Hf4TaNb3N4 (I4mm)

Hf4TaNb3N4 was built from ZrNbN (P4/nmm; itself a constructed crystal) by replacing Zr by Hf, then replacing 25% of the Nb by Ta in an ordered pattern.

Our DFT code relaxed the cell in r2SCAN, with our DFT code's soft PAW datasets, plane waves to 500 eV, Gaussian smearing of 0.1 eV. A copy was also relaxed with the hybrid HSE06 (our DFT code), PBEsol (our DFT code) and the machine-learned potential MACE-MPA-0.

Computing times, on virtual CPUs of a shared AMD EPYC server
Method | k-points | One run
r2SCAN (our DFT code) | 7×7×7 | 1.8 min on 1 CPU
r2SCAN (VASP) | 7×7×7 | not given
PBEsol (our DFT code) | 7×7×7 | 64 s on 1 CPU
r2SCAN+SOC (our DFT code) | 7×7×7 | 2.7 min on 2 CPUs
HSE06 (our DFT code) | 7×7×7 | 80 s on 12 CPUs
MACE-MPA-0 | n/a | under 1 s on 1 CPU
PBEsol+DMFT (w2dynamics) | 8×8×8 | not given
One run is the wall time to compute the 12-atom cell from scratch, at fixed geometry with those k-points, plus any analysis of its bands, orbitals and charges, which differs between methods. DMFT's k-points and times are for primitive cells, which can have fewer atoms, and one run covers its bands and all the iterations of its loop.

HSE06 tends to make a metal's bands too wide and its moments too large, so a GGA is often nearer to measurement. The density of states is a broadened average over interpolated bands, and can be 20% or more from the value at the Fermi level itself.

The crystal is tetragonal (I4mm). Its primitive cell in extended XYZ format, in Å:
12
Lattice="-3.2931 3.2931 0 -3.2931 -3.2931 0 3.2931 0 7.7854" pbc="T T T"
N 1.647 0 6.744
N -1.647 0 6.765
N -3.293 -1.647 1.028
N -3.293 1.647 1.028
Hf -4.94 0 1.157
Hf -1.647 0 1.146
Hf 0 1.647 6.628
Hf 0 -1.647 6.628
Ta 1.647 0 4.569
Nb -1.647 0 4.563
Nb -3.293 -1.647 3.228
Nb -3.293 1.647 3.228

Property | r2SCAN | HSE06 | PBEsol | MACE-MPA-0
Formation energy (eV/atom) | −1.231 | −1.178 | −1.212 | −1.170
Volume per atom (Å³) | 14.07 | 14.05 | 13.82 | 13.94
Bulk modulus (GPa) | n/a | n/a | 227 | 246
Density of states within 0.4 eV of E_F (states/eV per atom) | 0.46 | 0.35 | 0.47 | n/a
Shear modulus (GPa) | n/a | n/a | 109 | 97
Debye temperature from elasticity (K) | n/a | n/a | 412 | 391

It has no band gap in r2SCAN, and the states at the Fermi level are mainly Nb d and Hf d. It has none in HSE06 either. Dynamical mean-field theory (PBEsol+DMFT in w2dynamics; U = 3.1 eV and J = 0.48 eV on Nb d; a static U of 6 eV on N p) describes the paramagnet at 600 K. Such results depend on U and J, and some true Mott insulators stay metals. The paramagnet is a Fermi liquid. It has a mass enhancement of 1.1 and no large unscreened d moment.

At 0 K, MACE-MPA-0 finds no imaginary vibration in a supercell of 48 atoms.